Relaxed surfaces of Li2Mn4As4RbK (Pmma)

Miller indices refer to the conventional cell with roughly a = 6.1 Å, b = 6.1 Å, c = 14.3 Å. A slab's termination, or an adsorbate's site, needn't be the most stable one. Unless it was free, the lattice is the bulk crystal's, which may come from another functional.

A (001) slab (8 As, 2 K, 4 Li, 8 Mn and 2 Rb atoms), relaxed in r2SCAN:
24
Lattice="6.0739 0 0 0 6.0735 0 0 0 27.9202" pbc="T T F"
Rb 0 1.518 7.881
K 3.037 4.555 8.15
As 3.037 1.518 9.484
As 0 4.555 9.484
Mn 1.513 0.005 10.93
Mn 4.561 0.005 10.929
Mn 1.513 3.031 10.929
Mn 4.561 3.031 10.93
As 0 1.518 12.371
As 3.037 4.555 12.356
Li 1.521 0 13.961
Li 4.553 0 13.959
Li 1.521 3.037 13.959
Li 4.553 3.037 13.961
As 0 4.555 15.55
As 3.037 1.518 15.564
Mn 1.513 3.042 16.99
Mn 4.561 3.042 16.991
Mn 1.513 6.068 16.991
Mn 4.561 6.068 16.99
As 0 1.518 18.436
As 3.037 4.555 18.436
K 3.037 1.518 19.77
Rb 0 4.555 20.039

A (111) slab (24 As, 6 K, 12 Li, 24 Mn and 6 Rb atoms, net moment 1 μB), relaxed in r2SCAN with the first 24 atoms held:
72
Lattice="8.5895 0 0 -4.295 14.941 0 0 0 27.4748" pbc="T T F"
Li -3.22 12.163 12.064
Li 1.074 12.163 12.063
Rb 1.074 5.79 12.393
K 5.369 5.972 12.448
As -1.073 13.696 12.524
As 3.221 13.687 12.521
Mn 1.07 0.123 12.937
Mn 5.374 0.124 12.933
Mn -1.068 8.645 13.248
Mn 3.217 8.644 13.252
K 3.222 2.797 13.737
As 1.074 10.022 13.663
As 5.369 10.013 13.661
Rb 7.516 2.979 13.791
Li -1.074 11.546 14.12
Li 3.222 11.546 14.121
As -1.073 6.646 14.892
As 3.222 6.628 14.887
Mn -1.075 14.446 14.996
Mn 3.223 14.449 14.987
Mn 1.076 8.029 15.302
Mn 5.367 8.026 15.311
As 1.074 0.906 15.411
As 5.369 0.888 15.406
Rb 5.383 8.108 7.859
Li -3.22 13.312 7.94
Li 1.073 13.312 7.943
K 1.062 8.086 8.099
As -1.071 14.912 8.36
As 3.219 14.922 8.364
Rb 3.222 3.759 8.868
K 7.516 3.624 9.028
Mn 1.076 0.772 9.246
Mn 5.367 0.783 9.248
As -3.221 11.277 9.529
As 1.073 11.26 9.516
Mn 3.222 10.207 10.04
Li -1.075 12.967 10.035
Li 3.222 12.965 10.034
Mn -1.075 10.214 10.059
As -1.081 7.834 10.726
As 3.228 7.832 10.721
Mn 3.224 0.766 10.924
Mn 7.513 0.764 10.937
As 1.079 2.195 11.265
As 5.363 2.214 11.269
Mn 1.076 9.196 11.275
Mn 5.367 9.201 11.261
Li 1.073 11.017 16.198
Li 5.37 11.013 16.198
As -1.075 12.495 16.648
As 3.224 12.494 16.641
Rb 5.322 4.18 16.798
K 1.113 4.336 16.806
Mn 1.078 13.947 17.063
Mn -3.222 13.955 17.067
Mn -1.072 7.413 17.343
Mn 3.22 7.415 17.348
As 5.37 8.846 17.724
As 1.074 8.851 17.716
Li -1.075 10.299 18.082
Li 3.223 10.297 18.076
Mn -1.069 13.743 18.886
Mn 3.221 13.706 18.897
As -1.06 5.536 19.112
As 3.207 5.563 19.14
Mn 1.068 6.818 19.209
Mn 5.374 6.793 19.193
As -3.223 14.758 19.489
As 1.082 14.779 19.476
K 7.536 2.248 19.957
Rb 3.216 2.292 20.538

A (111) slab (24 As, 6 K, 12 Li, 24 Mn and 6 Rb atoms, net moment 0.2 μB), relaxed in r2SCAN with the first 24 atoms held:
72
Lattice="8.5895 0 0 -4.295 14.941 0 0 0 27.4748" pbc="T T F"
Li -3.22 12.163 12.064
Li 1.074 12.163 12.063
Rb 1.074 5.79 12.393
K 5.369 5.972 12.448
As -1.073 13.696 12.524
As 3.221 13.687 12.521
Mn 1.07 0.123 12.937
Mn 5.374 0.124 12.933
Mn -1.068 8.645 13.248
Mn 3.217 8.644 13.252
K 3.222 2.797 13.737
As 1.074 10.022 13.663
As 5.369 10.013 13.661
Rb 7.516 2.979 13.791
Li -1.074 11.546 14.12
Li 3.222 11.546 14.121
As -1.073 6.646 14.892
As 3.222 6.628 14.887
Mn -1.075 14.446 14.996
Mn 3.223 14.449 14.987
Mn 1.076 8.029 15.302
Mn 5.367 8.026 15.311
As 1.074 0.906 15.411
As 5.369 0.888 15.406
Rb 5.393 8.037 7.882
Li -3.22 13.316 7.939
Li 1.074 13.315 7.944
K 1.049 7.99 8.114
As -1.071 14.91 8.361
As 3.219 14.917 8.367
Rb 3.214 3.769 8.885
K 7.528 3.629 9.009
Mn 1.076 0.784 9.234
Mn 5.368 0.796 9.236
As -3.221 11.276 9.52
As 1.074 11.259 9.509
Mn -1.075 10.19 9.988
Mn 3.222 10.179 9.963
Li -1.074 12.958 10.035
Li 3.222 12.953 10.035
As -1.084 7.837 10.735
As 3.23 7.829 10.723
Mn 3.225 0.764 10.921
Mn 7.514 0.763 10.933
As 1.079 2.191 11.266
As 5.365 2.214 11.267
Mn 1.077 9.203 11.263
Mn 5.365 9.212 11.252
Li 1.073 11.008 16.196
Li 5.37 11.005 16.196
As 3.225 12.497 16.647
As -1.074 12.499 16.654
Rb 5.324 4.175 16.816
K 1.109 4.347 16.818
Mn -3.222 13.927 17.039
Mn 1.078 13.918 17.032
Mn -1.073 7.429 17.348
Mn 3.22 7.433 17.352
As 1.073 8.863 17.715
As 5.369 8.858 17.723
Li -1.075 10.305 18.103
Li 3.223 10.303 18.099
Mn -1.066 13.924 18.803
Mn 3.219 13.883 18.818
As -1.062 5.563 19.107
As 3.207 5.592 19.134
Mn 1.066 6.82 19.201
Mn 5.373 6.794 19.182
As -3.224 14.875 19.424
As 1.083 14.917 19.394
K 7.541 2.353 20.064
Rb 3.214 2.393 20.559

A (113) slab (32 As, 8 K, 16 Li, 32 Mn and 8 Rb atoms), relaxed in r2SCAN with the first 44 atoms held:
96
Lattice="8.5895 0 0 -4.2955 19.2559 0 0 0 27.9361" pbc="T T F"
Li 1.074 7.043 11.574
Li 5.369 7.043 11.575
As 3.222 0.832 11.762
As 7.516 0.846 11.774
Mn -1.072 10.734 12.002
Mn 3.219 10.728 12.009
As 1.074 4.424 12.105
As 5.369 4.417 12.099
K 3.221 14.242 12.277
Rb 1.074 17.522 12.34
Rb -1.074 14.383 12.404
K -3.221 17.663 12.468
As -1.073 8.232 12.645
As 3.221 8.225 12.639
Mn 1.076 1.921 12.735
Mn 5.367 1.915 12.743
As 1.074 11.817 12.983
As 5.369 11.803 12.97
Li -1.074 5.606 13.17
Li 3.222 5.606 13.17
Mn 1.079 9.296 13.6
Mn 5.364 9.293 13.603
Mn 3.227 0.482 14.333
Mn 7.512 0.48 14.336
Li 1.075 4.169 14.766
Li 5.369 4.17 14.766
As -1.074 17.229 14.966
As 3.221 17.215 14.953
Mn -1.075 7.854 15.201
Mn 3.223 7.861 15.194
As 1.074 1.543 15.291
As 5.369 1.55 15.297
K -1.073 11.368 15.468
Rb -3.221 14.648 15.532
Rb 3.221 11.509 15.596
K 1.074 14.79 15.659
As -1.073 5.352 15.831
As 3.222 5.359 15.837
Mn -3.223 18.297 15.934
Mn 1.076 18.303 15.927
As 1.074 8.929 16.162
As 5.369 8.943 16.175
Li 3.221 2.733 16.362
Li 7.517 2.732 16.362
Mn -1.074 6.166 8.342
Mn 3.223 6.167 8.343
Li 1.072 9.784 8.515
Li 5.368 9.788 8.515
Rb 3.213 16.972 8.514
As 3.231 3.724 8.618
As 7.508 3.723 8.617
As 1.074 7.294 8.936
As 5.37 7.302 8.936
Rb 1.073 1.288 8.971
Mn 3.22 13.463 9.048
K -1.081 16.948 8.991
Mn -1.081 13.476 9.055
K 5.37 1.44 9.199
As -1.075 11.032 9.439
As 3.219 11.026 9.447
Mn 1.074 4.774 9.531
Mn 5.37 4.791 9.535
As 1.076 14.645 9.621
As -3.233 14.654 9.645
Li -1.074 8.438 10.035
Li 3.221 8.435 10.034
Mn 1.069 12.116 10.406
Mn 5.369 12.115 10.404
Mn 3.215 3.383 11.152
Mn 7.523 3.384 11.153
Mn 1.068 6.391 16.783
Mn 5.375 6.393 16.784
Mn -1.074 16.917 17.532
Mn 3.226 16.915 17.53
Li 1.075 1.338 17.901
Li 5.369 1.34 17.902
As -1.061 14.378 18.291
As 3.219 14.387 18.315
Mn -1.073 5.002 18.405
Mn 3.221 4.985 18.401
As -3.22 18 18.498
As 1.076 18.006 18.489
K 3.221 8.336 18.737
K 5.376 12.083 18.945
Mn -3.214 15.555 18.881
Mn 1.075 15.568 18.888
As 3.221 2.474 19
As 7.516 2.481 19
Rb -1.072 8.488 18.965
As 1.083 6.053 19.319
As 5.36 6.051 19.318
Rb 1.082 12.06 19.422
Li -1.073 19.244 19.422
Li 3.223 19.248 19.421
Mn 1.075 3.609 19.594
Mn 5.367 3.609 19.593

A (112) slab (24 As, 6 K, 12 Li, 24 Mn and 6 Rb atoms, net moment 1.5 μB), relaxed in r2SCAN with the first 27 atoms held:
72
Lattice="8.5895 0 0 -0.0005 16.6903 0 0 0 26.6439" pbc="T T F"
Rb 3.221 2.39 11.329
Mn 3.223 15.422 11.632
Mn 7.514 15.417 11.64
Li 1.074 11.717 11.919
Li 5.368 11.717 11.918
Mn 3.226 8.016 12.199
Mn 7.511 8.014 12.202
As 1.074 16.656 12.379
As 5.368 16.672 12.388
As 3.221 13.089 12.742
As 7.516 13.082 12.737
As 1.074 9.24 12.936
As 5.369 9.248 12.941
As 3.221 5.673 13.3
As 7.516 5.657 13.29
Mn 1.069 14.314 13.479
Mn 5.373 14.316 13.476
Li 3.221 10.612 13.759
Li 7.516 10.612 13.76
Mn 1.072 6.907 14.046
Mn 5.371 6.912 14.038
Rb 1.074 3.249 14.349
K 5.369 3.412 14.447
K 3.222 0.017 14.914
Rb 7.516 0.18 15.012
Mn 3.219 13.207 15.323
Mn 7.518 13.212 15.315
Rb 5.371 5.586 8.082
Mn 3.17 0.926 8.198
Mn 7.513 0.908 8.188
Li 1.064 13.862 8.397
Li 5.357 13.856 8.386
As 5.348 2.065 8.591
As 1.033 2.128 8.689
Mn 3.22 10.21 8.945
Mn 7.514 10.207 8.945
As 3.204 15.24 9.077
As 7.505 15.228 9.081
As 1.071 11.438 9.299
As 5.367 11.433 9.299
As 7.513 7.847 9.66
As 3.226 7.85 9.657
Mn 1.051 16.502 9.815
Mn 5.357 16.486 9.793
Li 3.218 12.822 10.093
Li 7.509 12.817 10.091
K 1.088 5.488 10.23
Mn 5.369 9.036 10.365
Mn 1.073 9.061 10.353
K 7.382 2.495 11.178
Li 1.073 9.348 15.509
Li 5.368 9.36 15.511
Mn 3.217 5.793 15.867
Mn 7.518 5.794 15.866
As 1.083 14.445 16.125
As 5.36 14.455 16.155
Mn 1.074 11.977 16.301
Mn 5.369 11.991 16.355
As 3.223 10.816 16.469
As 7.515 10.828 16.485
As 5.368 7.049 16.645
As 1.073 7.056 16.653
As 3.225 3.443 17.12
As 7.508 3.47 17.131
Li 3.223 8.357 17.295
Li 7.513 8.361 17.302
Mn 1.077 4.71 17.459
Mn 5.361 4.715 17.494
Rb 5.386 1.237 18.618
K 1.041 1.397 18.59
K 7.57 13.7 18.654
Rb 3.169 13.543 18.857

A (112) slab (24 As, 6 K, 12 Li, 24 Mn and 6 Rb atoms, net moment 1.3 μB), relaxed in r2SCAN with the first 27 atoms held:
72
Lattice="8.5895 0 0 -0.0005 16.6903 0 0 0 26.6439" pbc="T T F"
Rb 3.221 2.39 11.329
Mn 3.223 15.422 11.632
Mn 7.514 15.417 11.64
Li 1.074 11.717 11.919
Li 5.368 11.717 11.918
Mn 3.226 8.016 12.199
Mn 7.511 8.014 12.202
As 1.074 16.656 12.379
As 5.368 16.672 12.388
As 3.221 13.089 12.742
As 7.516 13.082 12.737
As 1.074 9.24 12.936
As 5.369 9.248 12.941
As 3.221 5.673 13.3
As 7.516 5.657 13.29
Mn 1.069 14.314 13.479
Mn 5.373 14.316 13.476
Li 3.221 10.612 13.759
Li 7.516 10.612 13.76
Mn 1.072 6.907 14.046
Mn 5.371 6.912 14.038
Rb 1.074 3.249 14.349
K 5.369 3.412 14.447
K 3.222 0.017 14.914
Rb 7.516 0.18 15.012
Mn 3.219 13.207 15.323
Mn 7.518 13.212 15.315
Rb 5.363 5.56 8.121
Mn 3.167 0.931 8.213
Mn 7.514 0.913 8.203
Li 1.063 13.868 8.389
Li 5.356 13.861 8.382
As 5.347 2.044 8.588
As 1.033 2.113 8.702
Mn 3.219 10.214 8.954
Mn 7.512 10.211 8.954
As 3.203 15.235 9.079
As 7.504 15.224 9.083
As 1.07 11.432 9.296
As 5.365 11.427 9.298
As 7.511 7.848 9.663
As 3.223 7.852 9.661
Mn 1.05 16.496 9.811
Mn 5.357 16.482 9.787
Li 3.216 12.822 10.094
Li 7.509 12.817 10.093
K 1.081 5.483 10.238
Mn 5.367 9.029 10.367
Mn 1.072 9.055 10.355
K 7.382 2.486 11.182
Li 1.074 9.349 15.508
Li 5.368 9.352 15.511
Mn 3.217 5.798 15.864
Mn 7.52 5.796 15.863
As 1.082 14.448 16.141
As 5.361 14.449 16.15
Mn 1.075 11.979 16.32
Mn 5.368 11.983 16.34
As 3.221 10.814 16.471
As 7.516 10.826 16.489
As 5.369 7.048 16.648
As 1.073 7.055 16.656
As 3.227 3.447 17.115
As 7.511 3.465 17.136
Li 3.223 8.354 17.299
Li 7.514 8.357 17.306
Mn 1.078 4.709 17.465
Mn 5.364 4.713 17.494
K 1.069 1.364 18.507
Rb 5.371 1.256 18.662
K 7.537 13.651 18.651
Rb 3.201 13.536 18.871

A (110) slab (24 As, 6 K, 12 Li, 24 Mn and 6 Rb atoms), relaxed in r2SCAN with the first 24 atoms held:
72
Lattice="8.5895 0 0 0 14.3104 0 0 0 26.6464" pbc="T T F"
Li 1.074 0 12.249
Li 5.369 0 12.25
As 3.221 1.591 12.249
As 7.516 1.6 12.249
Mn 1.079 3.029 12.248
K 7.516 5.82 12.249
Rb 3.221 6.01 12.249
As 3.221 9.839 12.249
As 7.516 9.82 12.249
Mn 5.371 11.281 12.245
Mn 5.364 3.029 12.251
Mn 1.072 11.281 12.254
Li 3.222 0 14.397
Li 7.516 0 14.396
Mn 3.223 3.029 14.392
Mn 7.514 3.029 14.402
As 1.074 4.471 14.397
As 5.369 4.49 14.397
Rb 1.074 8.3 14.397
K 5.369 8.49 14.397
Mn 3.217 11.281 14.399
Mn 7.521 11.281 14.395
As 1.074 12.719 14.397
As 5.369 12.71 14.397
Rb 7.523 5.959 7.477
K 3.208 5.918 7.773
As 3.215 1.554 7.99
As 7.519 1.555 7.985
As 7.528 9.59 8.03
Li 1.07 14.246 8.005
Li 5.371 14.237 7.997
As 3.211 9.529 8.066
Mn 1.087 10.805 8.184
Mn 5.358 10.779 8.2
Mn 1.073 2.704 8.387
Mn 5.366 2.685 8.384
Mn 3.22 11.166 10.042
Mn 7.519 11.179 10.036
As 1.077 12.629 10.045
As 5.366 12.626 10.038
Mn 3.216 3.053 10.11
Mn 7.517 3.053 10.1
As 5.372 4.521 10.059
As 1.065 4.554 10.061
Li 3.222 14.255 10.113
Li 7.515 14.26 10.112
Rb 5.405 8.116 10.229
K 1.047 8.259 10.211
K 3.248 6.051 16.435
Rb 7.48 6.195 16.417
Li 1.074 0.056 16.534
Li 5.37 0.051 16.535
Mn 1.079 11.257 16.536
Mn 5.368 11.257 16.546
As 3.219 1.681 16.601
As 7.519 1.684 16.609
Mn 1.076 3.145 16.604
Mn 5.366 3.131 16.61
As 3.231 9.756 16.585
As 7.513 9.789 16.587
Mn 3.223 11.607 18.259
Mn 7.519 11.625 18.262
Mn 7.527 3.531 18.447
Mn 3.208 3.505 18.462
Li 3.226 0.064 18.641
Li 7.514 0.073 18.649
As 5.357 4.72 18.617
As 1.085 4.781 18.58
As 1.08 12.757 18.656
As 5.366 12.755 18.661
K 1.087 8.392 18.873
Rb 5.362 8.351 19.169

A (112) slab (24 As, 6 K, 12 Li, 24 Mn and 6 Rb atoms, net moment 0.3 μB), relaxed in r2SCAN with the first 26 atoms held:
72
Lattice="8.5895 0 0 -0.0005 16.6903 0 0 0 26.8492" pbc="T T F"
K 7.516 2.227 11.534
Rb 3.221 2.39 11.632
Mn 3.223 15.422 11.935
Mn 7.514 15.417 11.944
Li 1.074 11.717 12.222
Li 5.368 11.717 12.221
Mn 3.226 8.016 12.502
Mn 7.511 8.014 12.505
As 1.074 16.656 12.682
As 5.368 16.672 12.691
As 3.221 13.089 13.045
As 7.516 13.082 13.041
As 1.074 9.24 13.239
As 5.369 9.248 13.244
As 3.221 5.673 13.603
As 7.516 5.657 13.593
Mn 1.069 14.314 13.782
Mn 5.373 14.316 13.779
Li 3.221 10.612 14.063
Li 7.516 10.612 14.063
Mn 1.072 6.907 14.349
Mn 5.371 6.912 14.341
Rb 1.074 3.249 14.652
K 5.369 3.412 14.75
K 3.222 0.017 15.217
Rb 7.516 0.18 15.315
Rb 7.579 4.483 7.386
Mn 7.531 0.892 8.513
Mn 3.222 0.995 8.521
Li 1.081 13.872 8.709
Li 5.365 13.869 8.708
As 5.415 2.133 8.918
As 1.045 2.158 8.96
Mn 7.517 10.201 9.242
Mn 3.219 10.234 9.256
As 7.52 15.228 9.386
As 3.223 15.274 9.362
As 1.066 11.445 9.593
As 5.375 11.439 9.593
As 7.523 7.819 9.934
As 3.209 7.876 9.956
Mn 1.077 16.514 10.084
Mn 5.373 16.514 10.079
Li 3.222 12.841 10.407
Li 7.517 12.814 10.405
Mn 1.068 9.071 10.65
Mn 5.37 9.058 10.647
Rb 5.302 5.407 10.691
K 1.118 5.556 10.813
Mn 3.225 13.287 15.633
Mn 7.518 13.274 15.587
Li 1.082 9.431 15.814
Li 5.362 9.432 15.816
Mn 3.219 5.803 16.178
Mn 7.517 5.798 16.176
As 1.068 14.516 16.427
As 5.382 14.509 16.426
As 3.224 10.849 16.684
As 7.519 10.896 16.777
Mn 1.109 12.066 16.812
Mn 5.34 12.065 16.829
As 1.072 7.06 16.947
As 5.369 7.054 16.943
As 3.224 3.443 17.405
As 7.508 3.453 17.431
Li 3.222 8.419 17.57
Li 7.515 8.417 17.569
Mn 1.073 4.707 17.771
Mn 5.365 4.708 17.798
K 1.086 1.231 18.554
Rb 5.333 1.091 18.709
K 7.546 13.623 18.954

A (100) slab (16 As, 4 K, 8 Li, 16 Mn and 4 Rb atoms), relaxed in r2SCAN with the first 18 atoms held:
48
Lattice="6.0739 0 0 0 14.3104 0 0 0 28.0565" pbc="T T F"
As 3.037 1.6 12.51
As 0 4.471 12.51
K 3.037 5.82 12.51
Rb 0 8.3 12.51
As 3.037 9.82 12.51
As 0 12.719 12.51
Li 1.519 0 14.028
Li 4.555 0 14.028
Mn 1.516 3.029 14.033
Mn 4.557 3.029 14.033
Mn 1.516 11.281 14.024
Mn 4.557 11.281 14.024
As 0 1.591 15.547
As 3.037 4.49 15.547
Rb 0 6.01 15.547
K 3.037 8.49 15.547
As 0 9.839 15.547
As 3.037 12.71 15.547
Rb 6.036 4.358 7.945
Li 4.555 14.285 8.032
K 3.066 10.057 8.128
As 0.035 10.473 9.236
Mn 2.555 1.34 9.31
As 2.998 3.845 9.265
Mn 0.495 12.971 9.304
As 0.029 1.234 9.53
As 3.01 13.07 9.557
Mn 4.61 2.945 10.973
Mn 1.425 2.99 11.042
Mn 1.597 11.304 11.049
Mn 4.513 11.356 10.983
Li 4.56 0.003 11.174
Li 1.518 0.002 11.387
Li 4.556 14.309 16.67
Li 1.514 14.308 16.883
Mn 4.477 3.007 17.007
Mn 4.649 11.32 17.015
Mn 1.56 2.955 17.074
Mn 1.464 11.365 17.084
As 3.064 1.241 18.499
As 6.045 13.076 18.527
Mn 3.519 12.97 18.747
Mn 5.579 1.34 18.753
As 6.039 3.837 18.821
As 3.076 10.465 18.792
K 3.008 4.254 19.929
Li 1.519 0.025 20.025
Rb 0.038 9.952 20.111

A (010) slab (16 As, 4 K, 8 Li, 16 Mn and 4 Rb atoms), relaxed in r2SCAN with the first 18 atoms held:
48
Lattice="6.0735 0 0 0 14.3104 0 0 0 28.0503" pbc="T T F"
As 1.518 1.6 12.506
As 4.555 4.49 12.506
K 1.518 5.82 12.506
K 4.555 8.49 12.506
As 1.518 9.82 12.506
As 4.555 12.71 12.506
Li 0 0 14.024
Li 3.037 0 14.024
Mn 3.041 3.029 14.026
Mn 6.069 3.029 14.026
Mn 0.005 11.281 14.026
Mn 3.032 11.281 14.026
As 4.555 1.591 15.543
As 1.518 4.471 15.543
Rb 4.555 6.01 15.543
Rb 1.518 8.3 15.543
As 4.555 9.839 15.543
As 1.518 12.719 15.543
Rb 4.568 4.367 7.974
Rb 1.506 9.941 7.976
Li 0 -0.001 8.056
Mn 1.985 1.333 9.301
As 1.542 3.831 9.256
As 4.531 10.48 9.257
Mn 4.088 12.978 9.301
As 4.509 1.24 9.555
As 1.564 13.07 9.554
Mn 6.019 2.893 10.943
Mn 0.055 11.417 10.943
Mn 3.11 3.045 11.08
Mn 2.963 11.265 11.08
Li 0 0 11.166
Li 3.037 0 11.387
Li 0 0 16.666
Li 3.037 0 16.884
Mn 0.055 3.047 16.971
Mn 6.019 11.262 16.971
Mn 2.993 2.892 17.106
Mn 3.08 11.418 17.107
As 1.475 1.239 18.491
As 4.599 13.072 18.49
Mn 5.03 1.327 18.764
As 4.576 3.821 18.823
As 1.497 10.49 18.825
Mn 1.044 12.983 18.763
K 1.525 4.236 19.937
K 4.548 10.076 19.939
Li 3.037 0 20.005
